Relaxed structures: Fd-3m LaRu2(100) on R3m NiS(11-20)

4 cells of LaRu2(100) on 7 of NiS(11-20), with [001] along [1-105]; the film is strained by +3.3% and −1.5% in the plane and −1.5% along its normal. The learned potential PET-MAD placed the film on the substrate, for up to three pairs of terminations. DFT then relaxed up to 6 Å on each side of the interface, with the rest of the substrate held and the rest of the film rigid, and the same atoms of each slab alone.

The interface (28 La, 63 Ni, 56 Ru and 63 S atoms), relaxed in r2SCAN+rVV10:
210
Lattice="-5.196 -5.4683 0 11.4313 -10.9366 0 0 0 40.32" pbc="T T F"
S 6.292 -15.498 7.046
S 2.135 -10.03 7.046
S 5.253 -10.03 7.046
S 8.37 -10.03 7.046
S -2.022 -4.561 7.046
S 1.096 -4.561 7.046
S 4.214 -4.561 7.046
Ni 3.657 -11.471 7.807
Ni 6.774 -11.471 7.807
Ni 9.892 -11.471 7.807
Ni -3.618 -6.003 7.807
Ni -0.5 -6.003 7.807
Ni 2.618 -6.003 7.807
Ni 5.735 -6.003 7.807
Ni 4.812 -14.64 8.431
Ni 0.655 -9.172 8.431
Ni 3.773 -9.172 8.431
Ni 6.891 -9.172 8.431
Ni -3.502 -3.703 8.431
Ni -0.384 -3.703 8.431
Ni 2.734 -3.703 8.431
S 5.195 -12.585 8.757
S 8.313 -12.585 8.757
S -2.079 -7.117 8.757
S 1.038 -7.117 8.757
S 4.156 -7.117 8.757
S 7.273 -7.117 8.757
S -0.001 -1.649 8.757
S 0.525 -9.992 10.445
S 3.642 -9.992 10.445
S 6.76 -9.992 10.445
S 9.877 -9.992 10.445
S -3.632 -4.524 10.445
S -0.515 -4.524 10.445
S 2.603 -4.524 10.445
Ni 2.045 -11.656 10.78
Ni 5.163 -11.656 10.78
Ni 8.28 -11.656 10.78
Ni -2.112 -6.188 10.78
Ni 1.006 -6.188 10.78
Ni 4.123 -6.188 10.78
Ni -0.033 -0.72 10.78
Ni 6.232 -14.965 12.012
S 3.564 -12.777 12.012
S 6.682 -12.777 12.012
Ni 2.075 -9.497 12.012
Ni 5.193 -9.497 12.012
Ni 8.31 -9.497 12.012
S -0.593 -7.308 12.012
S 2.525 -7.308 12.012
S 5.643 -7.308 12.012
Ni -2.082 -4.029 12.012
Ni 1.036 -4.029 12.012
Ni 4.153 -4.029 12.012
S -1.632 -1.84 12.012
S 1.486 -1.84 12.012
Ni 2.075 -11.656 13.259
Ni 5.193 -11.656 13.259
Ni 8.31 -11.656 13.259
Ni -2.082 -6.188 13.259
Ni 1.036 -6.188 13.259
Ni 4.153 -6.188 13.259
Ni -0.003 -0.72 13.259
S 0.446 -10.017 13.606
S 3.564 -10.017 13.606
S 6.682 -10.017 13.606
S 9.799 -10.017 13.606
S -3.71 -4.548 13.606
S -0.593 -4.548 13.606
S 2.525 -4.548 13.606
S 2.553 -12.827 15.056
S 1.446 -7.324 15.13
S 5.68 -12.716 15.171
S 8.765 -12.716 15.17
S -1.659 -7.285 15.154
S 4.549 -7.248 15.195
S 0.465 -1.838 15.159
Ni 4.183 -14.358 15.466
Ni 7.302 -14.355 15.511
Ni -0.092 -8.914 15.457
Ni 3.099 -8.901 15.543
Ni 6.221 -8.933 15.487
Ni -1.073 -3.43 15.482
Ni 2.11 -3.457 15.566
Ni 6.208 -6.758 16.512
S 1.389 -10.115 16.61
Ni 4.185 -12.183 16.688
Ni 3.064 -6.776 16.72
Ni -0.035 -6.749 16.661
Ni -0.99 -1.273 16.687
S 5.639 -15.473 16.786
Ni 7.287 -12.195 16.755
S 7.69 -10.006 16.844
S 4.603 -9.944 16.809
Ni -3.063 -6.743 16.767
S 0.434 -4.575 16.816
S -2.696 -4.528 16.87
S 3.559 -4.604 16.965
Ni 4.096 -14.337 17.939
Ni 0.089 -8.957 17.936
Ni 7.186 -14.341 18.007
Ni 6.213 -8.828 18
Ni -1.04 -3.397 17.986
S 2.526 -12.66 18.117
Ni 2.137 -3.363 18.123
S 8.887 -12.616 18.36
S 1.843 -7.691 18.352
S -1.378 -7.195 18.421
S 0.562 -1.761 18.358
S 5.645 -12.732 18.465
Ni 3.781 -8.772 18.502
Ni 1.22 -5.655 18.553
Ni 1.941 -10.61 18.714
Ni -5.104 -5.456 19.582
Ni 9.126 -10.847 19.662
Ni -1.08 -5.421 19.71
S 5.126 -7.594 19.936
Ni 5.319 -11.359 20.146
S 3.461 -10.286 20.191
Ni 5.243 -5.506 20.251
S -3.17 -4.874 20.305
S 2.196 -4.882 20.293
S 7.171 -10.321 20.511
S 5.2 -14.976 20.84
S -0.634 -3.587 20.812
La 7.881 -7.593 20.868
La 7.751 -13.148 20.975
S -0.146 -9.002 20.997
La 2.131 -2.119 20.969
La 2.39 -7.639 21.055
Ru 0.852 -4.718 22.189
Ru 8.948 -10.452 22.314
Ru -4.662 -4.967 22.268
Ru 3.469 -4.852 22.25
Ru -2.029 -4.803 22.344
Ru 3.774 -10.498 22.41
Ru 6.327 -10.528 22.61
Ru 1.04 -10.232 22.71
La 5.077 -7.608 23.064
La -0.776 -2.01 23.203
La 5.2 -13.254 23.325
La -0.391 -7.356 23.352
Ru 2.039 -3.41 24.038
Ru 2.455 -11.881 24.052
Ru 7.773 -8.964 24.122
Ru 2.439 -8.8 24.14
Ru -3.234 -6.394 24.148
Ru 2.345 -6.249 24.085
Ru -3.349 -3.523 24.13
Ru 7.771 -11.918 24.225
La 10.572 -10.405 25.221
La -0.557 -4.795 25.231
La 4.84 -4.79 25.194
La 5.096 -10.342 25.325
Ru 3.648 -7.593 26.035
Ru 3.763 -13.177 26.147
Ru 6.526 -13.133 26.129
Ru 9.312 -13.104 26.083
Ru 6.34 -7.562 26.094
Ru 0.629 -2.164 26.101
Ru 0.956 -7.61 26.168
Ru -1.857 -7.55 26.151
La 2.399 -10.362 27.069
La 7.855 -10.362 27.069
La -3.316 -4.894 27.069
La 2.14 -4.894 27.069
Ru 5.308 -14.442 27.99
Ru 5.183 -11.773 27.959
Ru -0.408 -8.974 27.99
Ru 5.048 -8.974 27.99
Ru -0.533 -6.305 27.959
Ru 4.923 -6.305 27.959
Ru -0.668 -3.506 27.99
Ru -0.793 -0.837 27.959
La 7.96 -13.1 28.994
La 2.244 -7.632 28.994
La 7.7 -7.632 28.994
La 1.984 -2.164 28.994
Ru 6.567 -15.838 29.908
Ru 0.852 -10.37 29.908
Ru 3.798 -10.379 29.948
Ru 6.308 -10.37 29.908
Ru 9.254 -10.379 29.948
Ru -1.918 -4.911 29.948
Ru 0.592 -4.902 29.908
Ru 3.538 -4.911 29.948
La 5.195 -13.11 30.782
La -0.521 -7.642 30.782
La 4.935 -7.642 30.782
La -0.781 -2.173 30.782
Ru 2.26 -9.194 31.845
Ru 7.715 -9.194 31.845
Ru -3.456 -3.726 31.845
Ru 2 -3.726 31.845
Ru 2.426 -11.582 31.864
Ru 7.881 -11.582 31.864
Ru -3.29 -6.114 31.864
Ru 2.166 -6.114 31.864
Ru 6.392 -13.16 33.23
Ru 3.817 -13.093 33.248
Ru 9.273 -13.093 33.248
Ru 0.677 -7.692 33.23
Ru 6.133 -7.692 33.23
Ru -1.899 -7.625 33.248
Ru 3.557 -7.625 33.248
Ru 0.417 -2.224 33.23
La 5.104 -10.371 33.255
La 10.56 -10.371 33.255
La -0.611 -4.903 33.255
La 4.844 -4.903 33.255

The strained slab of Fd-3m LaRu2(100) alone (28 La and 56 Ru atoms), relaxed in r2SCAN+rVV10:
84
Lattice="-5.196 -5.4683 0 11.4313 -10.9366 0 0 0 25.6" pbc="T T F"
La 2.182 -5.956 6.58
La 7.833 -9.116 6.773
La 7.968 -13.623 6.971
La -3.134 -6.911 6.962
Ru 6.216 -10.731 8.045
Ru 3.811 -4.683 8.047
Ru 0.821 -4.454 8.031
Ru 6.612 -15.797 8.086
Ru 9.254 -10.816 8.059
Ru -1.8 -4.885 8.06
Ru 3.676 -10.786 8.178
Ru 1.228 -10.153 8.181
La 4.918 -7.713 8.583
La -0.234 -7.46 8.878
La 5.096 -13.37 9.005
La -0.647 -2.16 9.043
Ru 2.326 -12.117 9.713
Ru 2.398 -8.773 9.737
Ru 2.328 -6.195 9.712
Ru 7.719 -11.922 9.794
Ru 7.675 -9.216 9.761
Ru 2.337 -3.381 9.781
Ru -3.239 -6.211 9.91
Ru -3.295 -3.625 9.902
La 5.021 -10.422 10.814
La 4.957 -4.952 10.808
La 10.53 -10.436 10.941
La -0.462 -4.953 10.886
Ru 6.313 -7.687 11.627
Ru -1.812 -7.745 11.707
Ru 3.679 -7.681 11.651
Ru 3.756 -13.139 11.819
Ru 6.62 -13.081 11.764
Ru 0.997 -7.731 11.773
Ru -2.158 -2.295 11.762
Ru 0.724 -2.217 11.814
La 2.412 -10.421 12.704
La 7.868 -10.421 12.704
La -3.303 -4.952 12.704
La 2.152 -4.952 12.704
Ru 5.321 -14.501 13.625
Ru 5.195 -11.832 13.594
Ru -0.395 -9.033 13.625
Ru 5.061 -9.033 13.625
Ru -0.521 -6.363 13.594
Ru 4.935 -6.363 13.594
Ru -0.655 -3.564 13.625
Ru -0.78 -0.895 13.594
La 7.972 -13.159 14.628
La 2.257 -7.691 14.628
La 7.713 -7.691 14.628
La 1.997 -2.222 14.628
Ru 6.58 -15.897 15.543
Ru 0.865 -10.429 15.543
Ru 6.32 -10.429 15.543
Ru 0.605 -4.96 15.543
Ru 3.811 -10.437 15.583
Ru 9.267 -10.438 15.583
Ru -1.905 -4.969 15.583
Ru 3.551 -4.969 15.583
La 5.207 -13.168 16.417
La -0.508 -7.7 16.417
La 4.948 -7.7 16.417
La -0.768 -2.232 16.417
Ru 2.438 -11.64 17.499
Ru 7.894 -11.64 17.499
Ru 2.272 -9.253 17.48
Ru 7.728 -9.253 17.48
Ru -3.277 -6.172 17.499
Ru 2.179 -6.172 17.499
Ru -3.443 -3.784 17.48
Ru 2.012 -3.784 17.48
Ru 3.829 -13.152 18.883
Ru 6.405 -13.219 18.865
Ru 9.285 -13.152 18.883
La 5.117 -10.43 18.89
La 10.573 -10.43 18.89
Ru 0.689 -7.75 18.865
Ru 6.145 -7.75 18.865
Ru -1.886 -7.683 18.883
Ru 3.57 -7.683 18.883
La -0.599 -4.961 18.89
La 4.857 -4.961 18.89
Ru 0.43 -2.282 18.865

The interface (28 La, 63 Ni, 56 Ru and 63 S atoms), relaxed in r2SCAN+rVV10:
210
Lattice="-5.196 -5.4683 0 11.4313 -10.9366 0 0 0 40.32" pbc="T T F"
S 0.069 -10.261 7.169
S 3.187 -10.261 7.169
S 6.304 -10.261 7.169
S 9.422 -10.261 7.169
S -4.088 -4.793 7.169
S -0.97 -4.793 7.169
S 2.148 -4.793 7.169
Ni 1.593 -11.698 7.802
Ni 4.711 -11.698 7.802
Ni 7.828 -11.698 7.802
Ni -2.564 -6.23 7.802
Ni 0.554 -6.23 7.802
Ni 3.671 -6.23 7.802
Ni -0.485 -0.761 7.802
S 3.136 -12.871 8.722
S 6.253 -12.871 8.722
S 9.371 -12.871 8.722
S -1.021 -7.402 8.722
S 2.096 -7.402 8.722
S 5.214 -7.402 8.722
S 1.057 -1.934 8.722
Ni 6.115 -15.025 8.924
Ni 1.958 -9.557 8.924
Ni 5.075 -9.557 8.924
Ni 8.193 -9.557 8.924
Ni -2.199 -4.088 8.924
Ni 0.918 -4.088 8.924
Ni 4.036 -4.088 8.924
Ni 2.087 -11.604 10.267
Ni 5.205 -11.604 10.267
Ni 8.323 -11.604 10.267
Ni -2.069 -6.136 10.267
Ni 1.048 -6.136 10.267
Ni 4.166 -6.136 10.267
Ni 0.009 -0.667 10.267
S 0.42 -9.99 10.488
S 3.538 -9.99 10.488
S 6.655 -9.99 10.488
S 9.773 -9.99 10.488
S -3.736 -4.522 10.488
S -0.619 -4.522 10.488
S 2.499 -4.522 10.488
S 2.525 -12.751 12.071
S 5.643 -12.751 12.071
S 8.76 -12.751 12.071
S -1.632 -7.282 12.071
S 1.486 -7.282 12.071
S 4.603 -7.282 12.071
S 0.447 -1.814 12.071
Ni 4.153 -14.39 12.417
Ni 7.271 -14.39 12.417
Ni -0.003 -8.922 12.417
Ni 3.114 -8.922 12.417
Ni 6.232 -8.922 12.417
Ni -1.043 -3.454 12.417
Ni 2.075 -3.454 12.417
S 5.643 -15.511 13.664
Ni 4.153 -12.231 13.664
Ni 7.271 -12.231 13.664
S 1.486 -10.042 13.664
S 4.603 -10.042 13.664
S 7.721 -10.042 13.664
Ni -3.121 -6.763 13.664
Ni -0.004 -6.763 13.664
Ni 3.114 -6.763 13.664
Ni 6.232 -6.763 13.664
S -2.671 -4.574 13.664
S 0.447 -4.574 13.664
S 3.564 -4.574 13.664
Ni -1.043 -1.295 13.664
Ni 4.153 -14.39 14.911
Ni 7.271 -14.39 14.911
Ni -0.003 -8.922 14.911
Ni 3.114 -8.922 14.911
Ni 6.232 -8.922 14.911
Ni -1.043 -3.454 14.911
Ni 2.075 -3.454 14.911
S 1.487 -7.278 15.183
S 0.457 -1.794 15.232
S 2.509 -12.756 15.269
S 8.775 -12.754 15.275
S 5.639 -12.728 15.26
S 4.605 -7.273 15.274
S -1.551 -7.354 15.357
S 2.505 -4.64 16.747
S 3.517 -10.105 16.751
S 9.758 -10.028 16.785
S 0.34 -9.933 16.931
S 6.621 -9.938 16.902
S -0.681 -4.658 16.866
S -3.85 -4.372 16.889
Ni 0.928 -6.125 16.962
Ni 0.033 -0.632 17.083
Ni 1.93 -11.652 17.202
Ni 5.171 -11.595 17.207
Ni 8.343 -11.618 17.202
Ni 4.102 -6.14 17.186
Ni -1.462 -6.687 17.472
S 2.359 -7.366 18.092
Ni 1 -4.009 18.138
S 1.649 -1.936 18.075
Ni 2.119 -9.494 18.229
Ni 6.08 -14.801 18.307
S 6.701 -12.707 18.349
Ni 5.015 -9.387 18.263
Ni 8.33 -9.413 18.283
Ni -2.162 -4.028 18.257
Ni 3.868 -3.905 18.332
S 3.498 -12.702 18.364
S 5.47 -7.259 18.532
S -1.478 -1.776 18.464
S -0.545 -7.596 19.524
Ni 1.201 -6.261 19.533
Ni 0.476 -0.814 19.489
Ni 9.806 -10.878 19.669
Ni 5.967 -11.233 19.785
Ni 3.558 -10.93 19.75
Ni -0.971 -5.498 19.926
Ni 4.834 -5.742 20.045
S -3.093 -5.042 20.231
S 1.537 -10.247 20.258
S 2.817 -5.011 20.268
S 7.875 -10.37 20.39
S 5.489 -14.694 20.712
La 8.162 -13.177 20.816
S 4.997 -9.67 20.877
La 2.865 -7.874 20.932
La 7.318 -7.642 20.892
S -0.399 -3.672 20.878
La 2.209 -2.348 21.003
Ru 1.023 -5.073 22.046
Ru -4.539 -4.917 22.12
Ru 9.253 -10.335 22.305
Ru -1.92 -4.873 22.344
Ru 3.71 -10.694 22.447
Ru 6.592 -10.552 22.358
Ru 0.979 -10.511 22.433
Ru 3.647 -5.097 22.423
La -0.236 -7.632 22.794
La 5.25 -13.086 23.069
La -0.525 -2.052 23.224
La 4.984 -7.867 23.452
Ru 2.228 -6.512 24.018
Ru 2.302 -3.564 24.005
Ru -3.258 -3.514 23.974
Ru 7.985 -11.969 24.077
Ru 2.265 -9.075 24.051
Ru 7.985 -9.032 24.106
Ru -2.927 -6.478 24.056
Ru 2.314 -11.974 24.16
La 10.774 -10.421 25.109
La -0.388 -4.849 25.059
La 5.159 -10.523 25.207
La 4.854 -4.873 25.26
Ru 3.974 -13.313 25.996
Ru 6.693 -13.156 25.982
Ru 0.981 -7.611 25.953
Ru -1.678 -7.528 25.966
Ru -1.943 -2.169 26.05
Ru 6.404 -7.711 26.104
Ru 0.839 -2.221 26.075
Ru 3.601 -7.707 26.157
La 2.46 -10.439 26.996
La 7.915 -10.439 26.996
La -3.256 -4.97 26.996
La 2.2 -4.971 26.996
Ru 5.392 -14.496 27.886
Ru 5.267 -11.827 27.917
Ru -0.323 -9.028 27.886
Ru 5.132 -9.028 27.886
Ru -0.449 -6.359 27.917
Ru 5.007 -6.359 27.917
Ru -0.583 -3.56 27.886
Ru -0.709 -0.89 27.917
La 8.071 -13.169 28.92
La 2.355 -7.701 28.92
La 7.811 -7.701 28.92
La 2.095 -2.232 28.92
Ru 4.007 -10.431 29.835
Ru 9.463 -10.431 29.835
Ru -1.708 -4.963 29.835
Ru 3.747 -4.963 29.835
Ru 1.061 -10.422 29.875
Ru 6.517 -10.422 29.875
Ru -4.655 -4.954 29.875
Ru 0.801 -4.954 29.875
La 5.38 -13.159 30.709
La -0.336 -7.691 30.709
La 5.12 -7.691 30.709
La -0.596 -2.223 30.709
Ru 2.599 -11.607 31.772
Ru 8.055 -11.607 31.772
Ru 2.433 -9.219 31.791
Ru 7.889 -9.219 31.791
Ru -3.116 -6.138 31.772
Ru 2.34 -6.138 31.772
Ru -3.282 -3.751 31.791
Ru 2.174 -3.751 31.791
Ru 6.758 -13.176 33.175
Ru 4.182 -13.109 33.157
La 5.211 -10.43 33.182
La 10.666 -10.43 33.182
Ru 1.042 -7.708 33.175
Ru 6.498 -7.708 33.175
Ru -1.533 -7.641 33.157
Ru 3.922 -7.641 33.157
La -0.505 -4.962 33.182
La 4.951 -4.962 33.182
Ru -1.793 -2.173 33.157
Ru 0.783 -2.24 33.175

The interface (28 La, 63 Ni, 56 Ru and 63 S atoms), relaxed in r2SCAN+rVV10:
210
Lattice="-5.196 -5.4683 0 11.4313 -10.9366 0 0 0 40.32" pbc="T T F"
S 6.292 -15.498 6.82
S 2.135 -10.03 6.82
S 5.253 -10.03 6.82
S 8.37 -10.03 6.82
S -2.022 -4.561 6.82
S 1.096 -4.561 6.82
S 4.214 -4.561 6.82
Ni 3.657 -11.471 7.58
Ni 6.774 -11.471 7.58
Ni 9.892 -11.471 7.58
Ni -3.618 -6.003 7.58
Ni -0.5 -6.003 7.58
Ni 2.618 -6.003 7.58
Ni 5.735 -6.003 7.58
Ni 4.812 -14.64 8.205
Ni 0.655 -9.172 8.205
Ni 3.773 -9.172 8.205
Ni 6.891 -9.172 8.205
Ni -3.502 -3.703 8.205
Ni -0.384 -3.703 8.205
Ni 2.734 -3.703 8.205
S 5.195 -12.585 8.53
S 8.313 -12.585 8.53
S -2.079 -7.117 8.53
S 1.038 -7.117 8.53
S 4.156 -7.117 8.53
S 7.273 -7.117 8.53
S -0.001 -1.649 8.53
S 0.525 -9.992 10.218
S 3.642 -9.992 10.218
S 6.76 -9.992 10.218
S 9.877 -9.992 10.218
S -3.632 -4.524 10.218
S -0.515 -4.524 10.218
S 2.603 -4.524 10.218
Ni 2.045 -11.656 10.554
Ni 5.163 -11.656 10.554
Ni 8.28 -11.656 10.554
Ni -2.112 -6.188 10.554
Ni 1.006 -6.188 10.554
Ni 4.123 -6.188 10.554
Ni -0.033 -0.72 10.554
Ni 6.232 -14.965 11.786
S 3.564 -12.777 11.786
S 6.682 -12.777 11.786
Ni 2.075 -9.497 11.786
Ni 5.193 -9.497 11.786
Ni 8.31 -9.497 11.786
S -0.593 -7.308 11.786
S 2.525 -7.308 11.786
S 5.643 -7.308 11.786
Ni -2.082 -4.029 11.786
Ni 1.036 -4.029 11.786
Ni 4.153 -4.029 11.786
S -1.632 -1.84 11.786
S 1.486 -1.84 11.786
Ni 2.075 -11.656 13.033
Ni 5.193 -11.656 13.033
Ni 8.31 -11.656 13.033
Ni -2.082 -6.188 13.033
Ni 1.036 -6.188 13.033
Ni 4.153 -6.188 13.033
Ni -0.003 -0.72 13.033
S 0.446 -10.017 13.38
S 3.564 -10.017 13.38
S 6.682 -10.017 13.38
S 9.799 -10.017 13.38
S -3.71 -4.548 13.38
S -0.593 -4.548 13.38
S 2.525 -4.548 13.38
S 5.68 -12.813 14.866
S 8.762 -12.757 14.945
S -1.641 -7.33 14.875
S 4.605 -7.326 14.861
S 2.544 -12.719 14.967
S 1.486 -7.237 14.953
S 0.434 -1.788 14.959
Ni 3.072 -8.909 15.229
Ni 6.26 -8.895 15.244
Ni 4.137 -14.368 15.278
Ni 7.251 -14.39 15.293
Ni 0.039 -8.904 15.278
Ni -0.999 -3.452 15.344
Ni 2.027 -3.456 15.263
Ni 4.204 -12.182 16.353
S 4.574 -10.043 16.446
Ni -3.087 -6.755 16.446
Ni 3.131 -6.761 16.412
Ni 7.221 -12.246 16.468
Ni 6.245 -6.761 16.49
Ni 0.051 -6.734 16.526
S 3.564 -4.587 16.509
S 5.569 -15.443 16.617
S 1.504 -10.071 16.573
S 7.685 -10.03 16.638
S -2.708 -4.548 16.571
Ni -1.044 -1.272 16.566
S 0.432 -4.548 16.675
Ni 3.14 -8.956 17.693
Ni 6.065 -8.935 17.702
Ni 2.124 -3.486 17.733
Ni 4.07 -14.269 17.824
Ni 0 -8.923 17.765
Ni 7.164 -14.322 17.887
Ni -1.203 -3.541 17.879
S -1.519 -7.265 18.023
S 4.61 -7.254 18.004
S 8.779 -12.682 18.102
S 5.543 -12.605 18.071
S 0.589 -1.335 18.137
S 1.599 -7.401 18.297
S 7.546 -7.551 18.598
Ni -2.767 -5.478 18.661
Ni 3.695 -5.309 18.672
Ni 7.862 -10.754 18.817
Ni 5.337 -10.722 19.207
Ru 0.559 -2.836 19.754
Ru 1.711 -8.994 19.924
Ni -4.933 -5.596 19.858
S -1.137 -4.589 19.961
S 2.265 -4.307 20.007
S 0.062 -10.435 20.124
S 9.636 -10.23 20.125
Ni 1.849 -11.653 20.247
S 3.511 -10.316 20.201
Ni 1.845 -6.411 20.157
S 7.057 -14.364 20.352
Ru 6.867 -8.815 20.354
La -1.132 -7.53 20.791
S 6.734 -11.037 20.927
La 4.472 -13.018 20.995
La 9.504 -12.896 20.975
La 4.419 -7.656 20.987
Ru -3.013 -4.912 21.47
Ru 0.573 -4.753 21.703
Ru 5.837 -15.608 22.191
Ru 8.452 -10.181 22.241
Ru 0.394 -10.246 22.306
Ru 2.915 -4.845 22.272
Ru 3.069 -10.245 22.407
Ru 5.783 -10.166 22.872
La 1.151 -1.918 22.924
La 1.536 -7.552 23.123
Ru -1.314 -4.792 23.056
La 7.179 -12.963 23.342
La 6.979 -7.475 23.301
Ru 9.974 -11.338 24.125
Ru -1.126 -9.093 24.057
Ru 4.669 -14.18 24.219
Ru 4.273 -11.699 24.238
Ru 4.179 -8.76 24.191
Ru 4.134 -6.315 24.191
Ru -1.287 -6.745 24.385
Ru -1.427 -2.817 24.369
La -3.99 -4.775 25.234
La 1.387 -4.745 25.168
La 7.166 -10.186 25.321
La 1.619 -10.219 25.373
Ru 5.837 -12.96 26.215
Ru 0.121 -7.491 26.215
Ru 5.577 -7.491 26.215
Ru -0.139 -2.023 26.215
Ru 3.182 -12.927 26.275
Ru 8.638 -12.927 26.275
Ru -2.533 -7.459 26.275
Ru 2.922 -7.459 26.275
La 4.43 -10.202 27.218
La 9.886 -10.202 27.218
La -1.286 -4.734 27.218
La 4.17 -4.734 27.218
Ru 7.338 -14.282 28.139
Ru 1.757 -11.613 28.108
Ru 7.213 -11.613 28.108
Ru 1.623 -8.814 28.139
Ru 7.078 -8.814 28.139
Ru -3.959 -6.145 28.108
Ru 1.497 -6.145 28.108
Ru 1.363 -3.346 28.139
La 4.527 -12.933 29.091
La -1.189 -7.465 29.091
La 4.267 -7.465 29.091
La -1.448 -1.997 29.091
Ru 6.224 -15.674 30.029
Ru 0.508 -10.206 30.029
Ru 5.964 -10.206 30.029
Ru 0.249 -4.737 30.029
Ru 2.995 -10.21 30.07
Ru 8.451 -10.21 30.07
Ru -2.721 -4.742 30.07
Ru 2.735 -4.742 30.07
La 7.242 -12.946 31.09
La 1.526 -7.478 31.09
La 6.982 -7.478 31.09
La 1.266 -2.009 31.09
Ru 4.62 -14.452 31.877
Ru 4.571 -11.394 31.898
Ru 10.027 -11.394 31.898
Ru -1.096 -8.983 31.877
Ru 4.36 -8.983 31.877
Ru -1.144 -5.926 31.898
Ru 4.311 -5.926 31.898
Ru -1.356 -3.515 31.877
La 1.79 -10.216 33.141
La 7.246 -10.216 33.141
La -3.925 -4.748 33.141
La 1.531 -4.748 33.141
Ru 3.602 -12.941 33.385
Ru 9.058 -12.941 33.385
Ru -2.114 -7.473 33.385
Ru 3.342 -7.473 33.385

The strained slab of Fd-3m LaRu2(100) alone (28 La and 56 Ru atoms), relaxed in r2SCAN+rVV10:
84
Lattice="-5.196 -5.4683 0 11.4313 -10.9366 0 0 0 25.92" pbc="T T F"
Ru 1.171 -2.228 6.488
Ru 1.564 -9.793 6.843
Ru 6.955 -9.528 7.016
La -1.383 -8.114 7.142
La -1.306 -1.824 7.078
La 4.269 -7.703 7.24
La 4.296 -12.884 7.287
Ru -3.462 -5.461 7.544
Ru 0.811 -4.527 7.467
Ru 5.877 -15.853 8.442
Ru 5.306 -5.192 8.424
Ru 5.563 -10.621 8.526
Ru 3.027 -10.32 8.537
Ru 8.611 -10.205 8.538
Ru -1.3 -4.97 8.524
Ru 2.806 -5.101 8.564
La 1.311 -7.69 9.226
La 7.265 -13.223 9.29
La 1.185 -2.25 9.444
La 6.819 -7.692 9.458
Ru 4.496 -14.41 10.292
Ru 4.326 -11.893 10.346
Ru 9.788 -11.842 10.302
Ru -1.279 -9.106 10.294
Ru 4.134 -9.037 10.273
Ru -1.336 -6.546 10.372
Ru 3.946 -6.477 10.39
Ru -1.539 -3.447 10.354
La 7.019 -10.468 11.347
La 1.51 -10.415 11.345
La -4.119 -4.97 11.267
La 1.214 -4.978 11.301
Ru 5.74 -13.198 12.228
Ru 0.024 -7.729 12.228
Ru 5.48 -7.729 12.228
Ru -0.236 -2.261 12.228
Ru 3.085 -13.165 12.287
Ru 8.541 -13.165 12.287
Ru -2.63 -7.697 12.287
Ru 2.825 -7.697 12.287
La 4.333 -10.44 13.231
La 9.788 -10.44 13.231
La -1.383 -4.972 13.231
La 4.073 -4.972 13.231
Ru 1.66 -11.851 14.121
Ru 7.116 -11.851 14.121
Ru -4.056 -6.383 14.121
Ru 1.4 -6.383 14.121
Ru 7.241 -14.52 14.152
Ru 1.525 -9.052 14.152
Ru 6.981 -9.052 14.152
Ru 1.266 -3.584 14.152
La 4.43 -13.171 15.103
La -1.286 -7.703 15.103
La 4.17 -7.703 15.103
La -1.546 -2.235 15.103
Ru 6.127 -15.912 16.042
Ru 0.411 -10.444 16.042
Ru 5.867 -10.443 16.042
Ru 0.151 -4.975 16.042
Ru 2.898 -10.448 16.082
Ru 8.354 -10.448 16.082
Ru -2.818 -4.98 16.082
Ru 2.638 -4.98 16.082
La 7.145 -13.184 17.103
La 1.429 -7.716 17.103
La 6.885 -7.716 17.103
La 1.169 -2.247 17.103
Ru 4.522 -14.69 17.89
Ru 4.474 -11.632 17.91
Ru 9.93 -11.632 17.91
Ru -1.193 -9.221 17.89
Ru 4.263 -9.221 17.89
Ru -1.242 -6.164 17.91
Ru 4.214 -6.164 17.91
Ru -1.453 -3.753 17.89
La 1.693 -10.454 19.154
La 7.149 -10.454 19.154
La -4.022 -4.986 19.154
La 1.433 -4.986 19.154
Ru 3.505 -13.179 19.398
Ru 8.961 -13.179 19.398
Ru -2.211 -7.711 19.398
Ru 3.245 -7.711 19.398
